Relaxed surfaces of Sb4MgSe7 (P-3m1)

Miller indices refer to the conventional cell with roughly a = 4.0 Å, c = 23.2 Å. A slab's termination, or an adsorbate's site, needn't be the most stable one. Unless it was free, the lattice is the bulk crystal's, which may come from another functional.

A (0001) slab (1 Mg, 4 Sb and 7 Se atoms), relaxed in r2SCAN with the first 6 atoms held:
12
Lattice="4.0307 0 0 -2.0153 3.4907 0 0 0 34.2929" pbc="T T F"
Sb 2.015 1.164 12.491
Se 0 2.327 14.036
Se 0 0 17.197
Sb 2.015 1.164 18.717
Se 0 2.327 20.675
Mg 0 0 22.165
Se 2.015 1.164 7.169
Sb 0 2.327 8.71
Se 0 0 10.602
Se 2.015 1.164 23.649
Sb 0 2.327 25.611
Se 0 0 27.128

A (10-14) slab (4 Mg, 16 Sb and 28 Se atoms), relaxed in r2SCAN with the first 24 atoms held:
48
Lattice="4.0307 0 0 0 27.0209 0 0 0 24.1283" pbc="T T F"
Se 2.015 2.45 10.149
Se 2.015 25.29 10.344
Sb 0 0.547 10.359
Se 0 14.049 10.354
Sb 2.015 7.681 10.588
Se 0 9.903 10.57
Sb 2.015 12.125 10.552
Mg 0 23.413 10.57
Se 0 5.757 10.786
Sb 0 19.259 10.781
Se 2.015 21.537 10.796
Se 2.015 17.356 10.991
Se 0 0.646 13.137
Se 2.015 12.245 13.343
Se 0 23.486 13.332
Sb 2.015 25.764 13.348
Sb 0 10.321 13.54
Sb 0 5.877 13.577
Se 2.015 8.099 13.558
Mg 2.015 21.61 13.558
Se 2.015 3.953 13.774
Sb 2.015 17.455 13.769
Se 0 19.733 13.785
Se 0 15.553 13.98
Sb 2.015 2.646 7.446
Se 0 4.364 7.407
Se 0 0.012 7.45
Se 2.015 15.974 7.564
Se 2.015 11.726 7.679
Sb 0 14.264 7.668
Sb 0 9.775 7.846
Mg 2.015 25.427 7.765
Se 0 23.34 7.868
Se 2.015 7.68 8.01
Sb 2.015 21.241 8.012
Se 0 19.289 8.104
Se 2.015 25.735 16.024
Se 0 10.322 16.118
Sb 0 23.782 16.117
Sb 2.015 8.228 16.283
Se 2.015 21.683 16.26
Se 0 6.276 16.45
Mg 0 19.596 16.363
Sb 2.015 3.739 16.461
Se 0 2.028 16.564
Se 2.015 13.638 16.722
Sb 0 15.356 16.682
Se 2.015 17.99 16.678

A (10-13) slab (4 Mg, 16 Sb and 28 Se atoms), relaxed in r2SCAN with the first 18 atoms held:
48
Lattice="4.0307 0 0 2.0153 25.3936 0 0 0 27.2836" pbc="T T F"
Mg 2.015 22.515 11.471
Se 4.031 20.677 11.917
Sb 2.015 18.414 12.17
Se 2.015 13.19 12.359
Se 4.031 16.549 12.603
Sb 4.031 11.302 12.782
Se 2.015 9.098 13.061
Sb 4.031 6.894 13.341
Se 4.031 1.647 13.52
Se 2.015 5.006 13.764
Sb 4.031 25.176 13.953
Se 2.015 22.912 14.206
Mg 4.031 21.075 14.651
Se 2.015 19.238 15.097
Sb 4.031 16.974 15.35
Se 4.031 11.75 15.539
Se 2.015 15.11 15.783
Sb 2.015 9.863 15.962
Se 4.031 4.656 7.253
Sb 2.015 2.953 7.426
Se 4.031 0.23 7.914
Mg 4.031 24.008 8.555
Se 2.015 22.098 8.795
Sb 4.031 19.988 9.196
Se 4.031 14.781 9.36
Se 2.015 18.095 9.483
Sb 2.015 13.094 9.667
Se 4.031 10.584 9.974
Se 2.015 3.003 10.086
Sb 2.015 8.665 10.38
Sb 4.031 1.132 10.497
Se 4.031 6.595 10.803
Se 4.031 24.29 11.164
Se 4.031 7.61 16.502
Se 2.015 0.041 16.642
Sb 2.015 5.352 16.765
Sb 2.015 23.538 16.937
Se 4.031 3.439 17.12
Se 4.031 21.43 17.333
Mg 2.015 19.435 17.679
Se 4.031 17.83 18.145
Sb 2.015 15.233 18.486
Se 2.015 10.148 18.561
Se 4.031 13.526 18.72
Sb 4.031 8.137 19.076
Se 2.015 6.127 19.441
Sb 4.031 3.513 19.788
Se 2.015 1.824 20.05

A (10-12) slab (4 Mg, 16 Sb and 28 Se atoms), relaxed in r2SCAN with the first 18 atoms held:
48
Lattice="4.0307 0 0 0 24.1643 0 0 0 28.1584" pbc="T T F"
Se 2.015 23.91 11.725
Sb 0 12.213 11.841
Se 2.015 10.065 12.408
Mg 0 22.147 12.408
Sb 0 7.917 12.975
Se 2.015 20.385 13.092
Se 2.015 6.101 13.643
Sb 0 18.174 13.64
Se 0 2.739 13.844
Se 2.015 16.383 14.315
Sb 2.015 0.948 14.518
Se 0 13.02 14.516
Se 0 22.901 15.067
Sb 2.015 11.205 15.183
Se 0 9.057 15.75
Mg 2.015 21.139 15.75
Sb 2.015 6.908 16.317
Se 0 19.376 16.434
Se 0 4.905 7.103
Sb 2.015 3.242 7.506
Se 0 15.258 8.069
Se 0 0.579 8.402
Sb 2.015 13.621 8.573
Se 0 11.126 9.159
Mg 2.015 23.192 9.237
Sb 2.015 9.271 9.805
Se 0 21.368 9.79
Se 2.015 3.627 10.125
Se 0 7.268 10.488
Sb 2.015 19.334 10.497
Sb 0 1.814 10.805
Se 0 17.51 11.041
Se 2.015 14.062 11.219
Se 0 5.06 16.94
Se 2.015 1.612 17.117
Sb 2.015 17.307 17.353
Se 2.015 11.853 17.671
Sb 0 23.952 17.662
Se 0 15.495 18.033
Sb 0 9.851 18.353
Se 2.015 21.918 18.368
Mg 0 20.094 18.921
Se 2.015 7.995 18.999
Sb 0 5.501 19.586
Se 2.015 18.543 19.757
Se 2.015 3.864 20.089
Sb 0 15.88 20.653
Se 2.015 14.217 21.056
